Relaxed structures: I4/mcm Co2B(101) on P63/mmc LiO(10-10)

3 cells of Co2B(101) on 2 of LiO(10-10), with [10-1] along [1-210]; the film is strained by +2.6% and −4.5% in the plane and +1.0% along its normal. The learned potential PET-MAD placed the film on the substrate, for up to three pairs of terminations. DFT then relaxed up to 6 Å on each side of the interface, with the rest of the substrate held and the rest of the film rigid, and the same atoms of each slab alone.

The interface (21 B, 42 Co, 48 Li and 48 O atoms), relaxed in r2SCAN+rVV10:
159
Lattice="-6.2009 0 0 -3.1005 -7.5624 0 0 0 43.2" pbc="T T F"
Li -4.641 -1.896 7.429
Li -1.54 -1.896 7.429
O -6.191 -1.122 8.144
O -3.09 -1.122 8.144
O -6.191 -2.667 8.15
O -3.091 -2.667 8.15
Li -7.753 -7.525 9.116
Li -4.652 -7.525 9.116
Li -7.757 -3.823 9.122
Li -4.657 -3.823 9.122
O -6.2 -6.437 9.866
O -3.1 -6.437 9.866
O -6.201 -4.912 9.864
O -3.101 -4.912 9.864
Li -6.198 -1.893 9.934
Li -3.098 -1.893 9.934
Li -7.75 -5.673 10.763
Li -4.65 -5.673 10.763
O -4.648 -2.655 10.807
O -1.548 -2.655 10.807
O -4.649 -1.129 10.804
O -1.548 -1.129 10.804
Li -6.2 -7.536 11.688
Li -3.1 -7.536 11.688
Li -6.204 -3.806 11.693
Li -3.103 -3.806 11.693
O -7.751 -6.441 12.577
O -4.651 -6.441 12.577
O -7.751 -4.902 12.577
O -4.651 -4.902 12.577
Li -4.651 -1.891 12.577
Li -1.55 -1.891 12.577
Li -6.201 -5.672 13.472
Li -3.1 -5.672 13.472
O -6.201 -2.66 13.472
O -3.1 -2.66 13.472
O -6.201 -1.121 13.472
O -3.101 -1.121 13.472
Li -4.651 -3.781 14.367
Li -1.55 -3.781 14.367
Li -4.651 0 14.367
Li -1.55 0 14.367
O -6.201 -6.441 15.262
O -3.1 -6.441 15.262
O -6.201 -4.902 15.262
O -3.1 -4.902 15.262
Li -6.201 -1.891 15.262
Li -3.1 -1.891 15.262
Li -7.751 -5.672 16.157
Li -4.651 -5.672 16.157
O -4.651 -2.66 16.157
O -1.55 -2.66 16.157
O -4.651 -1.121 16.157
O -1.55 -1.121 16.157
Li -6.201 -3.781 17.052
Li -3.101 -3.781 17.052
Li -3.1 0 17.052
Li 0 0 17.052
O -7.751 -6.441 17.947
O -4.651 -6.441 17.947
O -7.751 -4.902 17.947
O -4.651 -4.902 17.947
Li -4.651 -1.891 17.947
Li -1.55 -1.891 17.947
O -6.205 -2.658 18.815
O -3.104 -2.661 18.823
O -6.2 -1.126 18.818
O -3.1 -1.131 18.83
Li -6.199 -5.671 18.88
Li -3.093 -5.68 18.897
Li -1.556 -0.051 19.738
Li -4.648 -3.78 19.791
Li -1.559 -3.747 19.765
Li -4.637 -0.002 19.79
Li -6.196 -1.888 20.567
Li -3.125 -1.894 20.596
O -3.025 -6.463 20.747
O -6.184 -6.449 20.704
O -6.143 -4.918 20.751
O -3.066 -4.933 20.784
O -4.681 -2.693 21.476
O -1.578 -2.61 21.453
O -4.652 -1.183 21.51
O -1.538 -1.104 21.472
Li -4.614 -5.808 21.571
Li -7.667 -5.592 21.661
Li -6.189 -0.287 22.418
Li -6.322 -3.363 22.462
Li -3.036 -0.211 22.477
Li -3.048 -3.371 22.578
O -4.586 -6.637 23.401
O -7.696 -4.44 23.466
O -7.595 -7.082 23.649
Li -2.896 -5.762 23.614
Li -5.985 -5.366 23.845
O -4.448 -3.696 24.078
Co -4.632 -7.162 25.136
Co -4.684 -2.242 25.177
Co -7.888 -4.329 25.251
Co -7.309 -7.175 25.368
B -2.872 -1.204 25.693
B -2.907 -6.135 25.821
Co -4.17 -4.525 25.804
B -6.092 -3.699 25.861
Co -0.991 -1.974 25.856
Co -6.151 -5.468 26.83
Co -2.966 -2.814 26.95
Co -6.008 -0.27 26.892
B -4.233 -6.18 27.131
B -4.171 -1.106 27.085
B -7.298 -3.66 27.209
Co -2.322 -0.293 27.385
Co -2.349 -5.297 27.472
Co -5.41 -2.729 27.457
Co -7.361 -7.03 28.517
Co -4.289 -4.506 28.529
Co -1.164 -1.959 28.546
B -5.505 -6.186 28.747
B -2.418 -3.638 28.835
B -5.508 -1.12 28.82
Co -3.645 -7.008 29.035
Co -6.737 -4.508 29.037
Co -3.633 -1.936 29.064
Co -2.459 -5.317 30.144
Co -5.559 -2.796 30.144
Co -2.459 -0.275 30.144
B -6.82 -6.166 30.409
B -3.719 -3.645 30.409
B -0.619 -1.125 30.409
Co -4.98 -5.317 30.673
Co -1.88 -2.796 30.673
Co -4.98 -0.275 30.673
Co -3.783 -7.016 31.767
Co -6.884 -4.495 31.767
Co -3.783 -1.974 31.767
B -8.144 -6.166 32.031
B -5.044 -3.645 32.031
B -1.944 -1.125 32.031
Co -6.305 -7.016 32.296
Co -3.204 -4.495 32.296
Co -6.305 -1.974 32.296
Co -5.108 -5.317 33.389
Co -2.007 -2.796 33.389
Co -5.108 -0.275 33.389
B -3.268 -6.166 33.654
B -6.369 -3.645 33.654
B -3.268 -1.125 33.654
Co -7.629 -5.317 33.919
Co -4.529 -2.796 33.919
Co -1.428 -0.275 33.919
Co -6.432 -7.016 35.012
Co -3.332 -4.495 35.012
Co -6.432 -1.974 35.012
B -4.593 -6.166 35.276
B -7.693 -3.645 35.276
B -4.593 -1.125 35.276
Co -8.954 -7.016 35.541
Co -5.853 -4.495 35.541
Co -2.753 -1.974 35.541

The strained slab of I4/mcm Co2B(101) alone (21 B and 42 Co atoms), relaxed in r2SCAN+rVV10:
63
Lattice="-6.2009 0 0 -3.1005 -7.5624 0 0 0 24" pbc="T T F"
Co -4.696 -7.035 6.913
Co -7.797 -4.515 6.913
Co -4.696 -1.994 6.913
B -2.874 -6.17 7.231
B -5.975 -3.649 7.231
B -2.874 -1.128 7.231
Co -7.186 -7.023 7.365
Co -4.085 -4.502 7.365
Co -0.985 -1.981 7.365
Co -6.009 -5.316 8.476
Co -2.909 -2.795 8.476
Co -6.009 -0.274 8.476
B -4.15 -6.149 8.73
B -7.251 -3.628 8.73
B -4.15 -1.107 8.73
Co -2.29 -5.323 9.034
Co -5.39 -2.803 9.034
Co -2.29 -0.282 9.034
Co -7.328 -7.012 10.119
Co -4.227 -4.491 10.119
Co -1.127 -1.97 10.119
B -5.472 -6.163 10.374
B -2.372 -3.643 10.374
B -5.472 -1.122 10.374
Co -3.611 -7.012 10.636
Co -6.711 -4.491 10.636
Co -3.611 -1.97 10.636
Co -2.436 -5.317 11.735
Co -5.537 -2.797 11.735
Co -2.436 -0.276 11.735
B -6.797 -6.167 12
B -3.697 -3.646 12
B -0.596 -1.125 12
Co -4.957 -5.317 12.265
Co -1.857 -2.797 12.265
Co -4.957 -0.276 12.265
Co -3.761 -7.016 13.358
Co -6.861 -4.495 13.358
Co -3.761 -1.974 13.358
B -8.122 -6.167 13.623
B -5.021 -3.646 13.623
B -1.921 -1.125 13.623
Co -6.282 -7.016 13.887
Co -3.181 -4.495 13.887
Co -6.282 -1.974 13.887
Co -5.085 -5.317 14.98
Co -1.985 -2.797 14.98
Co -5.085 -0.276 14.98
B -3.245 -6.167 15.245
B -6.346 -3.646 15.245
B -3.245 -1.125 15.245
Co -7.606 -5.317 15.51
Co -4.506 -2.797 15.51
Co -1.406 -0.276 15.51
Co -6.41 -7.016 16.603
Co -3.309 -4.495 16.603
Co -6.41 -1.974 16.603
B -4.57 -6.167 16.868
B -7.67 -3.646 16.868
B -4.57 -1.125 16.868
Co -8.931 -7.016 17.132
Co -5.83 -4.495 17.132
Co -2.73 -1.974 17.132
